Relaxed structures from a DFT study of these cases:
- rutile TiO2 with 1 B for Ti and 1 interstitial H in 8 formula units; lowest arrangement found, stress-free
- anatase TiO2 with 1 B for Ti and 1 interstitial H in 8 formula units; lowest arrangement found, stress-free

They can include metastable forms, forms that only their symmetry keeps from distorting, and reference structures, such as a clean host or a free molecule. Many lattices were held, and may come from another functional. Learned potentials proposed many of the starting structures, and made any amorphous part.

A crystal, started in the rutile structure (Ti7BHO16), loosely relaxed in PBEsol with the lattice free:
{"group": "Cm", "cell": {"a": 9.172, "b": 11.617, "c": 6.542, "beta": 134.05}, "sites": [["B", "2a", 0.3865, 0, 0.2444], ["H", "2a", 0.1346, 0, 0.6825], ["O", "2a", 0.2292, 0, 0.6573], ["O", "2a", 0.2472, 0.5, 0.6906], ["O", "2a", 0.2535, 0.5, 0.3026], ["O", "2a", 0.275, 0, 0.3167], ["O", "4b", 0.0387, 0.1324, 0.7805], ["O", "4b", 0.0544, 0.3722, 0.8022], ["O", "4b", 0.2364, 0.2528, 0.284], ["O", "4b", 0.2439, 0.2467, 0.6841], ["O", "4b", 0.4385, 0.1064, 0.2103], ["O", "4b", 0.4413, 0.3735, 0.1801], ["Ti", "2a", 0.2244, 0.5, 0.9729], ["Ti", "4b", 0.2189, 0.1314, 0.4587], ["Ti", "4b", 0.2349, 0.2402, 0.9777], ["Ti", "4b", 0.262, 0.3765, 0.5077]]}

A crystal, started in the rutile structure (Ti7BHO16), loosely relaxed in PBEsol with the lattice free:
{"group": "Cm", "cell": {"a": 9.23, "b": 11.623, "c": 6.55, "beta": 134.15}, "sites": [["B", "2a", 0.3915, 0.5, 0.2333], ["H", "2a", 0.3633, 0.5, 0.8738], ["O", "2a", 0.2551, 0, 0.6813], ["O", "2a", 0.2553, 0.5, 0.6643], ["O", "2a", 0.2591, 0, 0.2922], ["O", "2a", 0.28, 0.5, 0.302], ["O", "4b", 0.0456, 0.3647, 0.7786], ["O", "4b", 0.0663, 0.1272, 0.7974], ["O", "4b", 0.2493, 0.2474, 0.281], ["O", "4b", 0.2508, 0.2538, 0.6751], ["O", "4b", 0.4443, 0.3949, 0.1947], ["O", "4b", 0.4527, 0.1247, 0.1745], ["Ti", "2a", 0.2378, 0, 0.9666], ["Ti", "4b", 0.2266, 0.3686, 0.4495], ["Ti", "4b", 0.2414, 0.2595, 0.9667], ["Ti", "4b", 0.2736, 0.1234, 0.5015]]}

A crystal, started in the rutile structure (1 B, 1 H, 16 O and 7 Ti atoms), loosely relaxed in PBEsol with the lattice free:
25
Lattice="4.6568 4.5659 0.0153 4.7087 -4.6177 0.0006 -4.6927 0.0163 -5.8415" pbc="T T T"
O -0.956 0.761 -4.635
Ti 2.374 -2.227 -4.437
O 3.865 0.861 -4.383
Ti 2.404 2.146 -4.429
O 0.964 3.645 -4.399
O 1.017 -1.021 -4.276
Ti 0.103 -0.011 -3.134
O 3.366 -1.483 -2.981
Ti 4.802 -0.151 -3.05
O 1.517 1.328 -2.995
O 1.514 -3.286 -2.931
O 3.329 3.154 -2.914
O 5.669 -1.116 -1.556
O 3.893 -3.689 -1.519
Ti 2.32 -2.381 -1.536
O 0.974 -0.927 -1.522
Ti 2.526 2.287 -1.514
O 3.733 0.756 -1.259
H 5.019 -1.414 -0.871
Ti 0.09 0.065 -0.174
O 3.356 -1.258 -0.052
B 3.599 0.105 -0.032
O 1.471 1.381 -0.033
O 6.331 1.387 -0.026
O 3.292 3.198 -0.031

A crystal, started in the rutile structure (1 B, 1 H, 16 O and 7 Ti atoms), loosely relaxed in PBEsol with the lattice free:
25
Lattice="4.7047 4.485 -0.0163 4.8141 -4.5938 -0.0008 -4.7484 0.0643 -5.7999" pbc="T T T"
O -1.405 -1.377 -5.766
O -3.183 1.303 -5.749
Ti 4.869 -0.118 -5.59
O 0.953 3.466 -4.461
O 0.926 -0.983 -4.37
O -0.793 0.921 -4.362
Ti 2.566 -2.496 -4.322
Ti 2.356 2.288 -4.349
O 3.835 0.746 -4.12
Ti 0.146 -0.083 -2.993
O 1.75 -3.237 -2.888
O 3.266 -1.225 -2.891
B 3.646 0.1 -2.888
O 1.548 1.259 -2.893
O 3.252 3.194 -2.888
O 3.827 0.739 -1.654
O 4.076 -3.493 -1.418
H 4.673 -2.688 -1.412
Ti 2.244 -2.3 -1.437
O 0.888 -0.971 -1.419
Ti 2.422 2.309 -1.43
O 5.7 -1.242 -1.311
Ti 4.833 -0.196 -0.145
O 6.274 1.179 -0.031
O 3.331 3.135 -0.021

A crystal, started in the rutile structure (1 B, 1 H, 16 O and 7 Ti atoms), relaxed in PBEsol with the lattice free:
25
Lattice="4.6092 4.7174 0.0053 4.5611 -4.6688 0.0127 -4.5966 -0.0194 -5.8211" pbc="T T T"
O 1.491 -3.298 -5.583
H 2.438 -0.977 -5.161
Ti 2.213 2.4 -4.488
B 2.149 -3.443 -4.36
O 0.919 -0.657 -4.409
O -1.073 0.909 -4.363
O 3.648 0.975 -4.372
O 0.901 3.824 -4.375
O 1.498 -3.292 -3.126
Ti 4.484 -0.003 -2.943
Ti 0.113 0.054 -2.948
O 1.399 1.533 -2.88
O 3.234 3.337 -2.906
O 3.201 -1.263 -2.77
Ti 2.281 -2.292 -1.624
O 3.724 -3.617 -1.451
O 0.854 -0.872 -1.472
O 3.755 1.072 -1.469
Ti 2.434 2.465 -1.542
O 5.485 -0.837 -1.442
Ti 4.571 -0.013 -0.056
Ti 4.565 -4.508 -0.032
O 3.18 -1.368 -0.021
O 7.731 -1.181 -0.025
O 5.969 1.548 -0.037

A crystal, started in the rutile structure (1 B, 1 H, 16 O and 7 Ti atoms), relaxed in r2SCAN+rVV10 with the lattice free:
25
Lattice="4.611 4.6986 0.0047 4.5621 -4.6495 0.0112 -4.5967 -0.0202 -5.8331" pbc="T T T"
O 1.499 -3.276 -5.593
H 2.488 -0.993 -5.168
Ti 2.212 2.384 -4.495
B 2.155 -3.412 -4.368
O 0.892 -0.679 -4.411
O -1.071 0.925 -4.375
O 3.656 0.98 -4.387
O 0.897 3.803 -4.388
O 1.501 -3.28 -3.14
Ti 0.095 0.039 -2.951
Ti 4.489 0.003 -2.945
O 1.399 1.517 -2.892
O 3.219 3.331 -2.909
O 3.198 -1.254 -2.801
Ti 2.297 -2.27 -1.628
O 3.729 -3.598 -1.453
O 0.857 -0.871 -1.477
O 3.751 1.07 -1.478
Ti 2.417 2.446 -1.541
O 5.48 -0.838 -1.444
Ti 4.574 -4.49 -0.027
O 3.169 -1.354 -0.028
O 7.748 -1.18 -0.03
Ti 4.579 -0.002 -0.045
O 5.971 1.53 -0.04

A crystal, started in the rutile structure (1 B, 1 H, 16 O and 7 Ti atoms), relaxed in LDA with the lattice free:
25
Lattice="4.5563 4.6574 0.0094 4.5235 -4.6239 0.0147 -4.5553 -0.0131 -5.7757" pbc="T T T"
O -3.038 1.368 -5.569
H 2.377 -0.962 -5.09
O 0.925 -0.666 -4.372
Ti 2.202 2.376 -4.434
B 2.133 -3.4 -4.334
O -1.059 0.9 -4.334
O 3.612 0.971 -4.336
O 0.891 3.783 -4.345
O 1.486 -3.256 -3.108
Ti 0.097 0.032 -2.923
Ti 4.444 0 -2.914
O 1.379 1.506 -2.851
O 3.192 3.296 -2.883
O 3.166 -1.249 -2.759
Ti 2.265 -2.272 -1.602
O 0.841 -0.881 -1.453
O 3.721 1.064 -1.454
Ti 2.382 2.419 -1.507
O 3.691 -3.588 -1.446
O 5.437 -0.838 -1.436
Ti 4.518 -4.486 -0.03
O 3.156 -1.353 -0.028
O 7.64 -1.176 -0.003
Ti 4.545 0 -0.05
O 5.91 1.512 -0.029
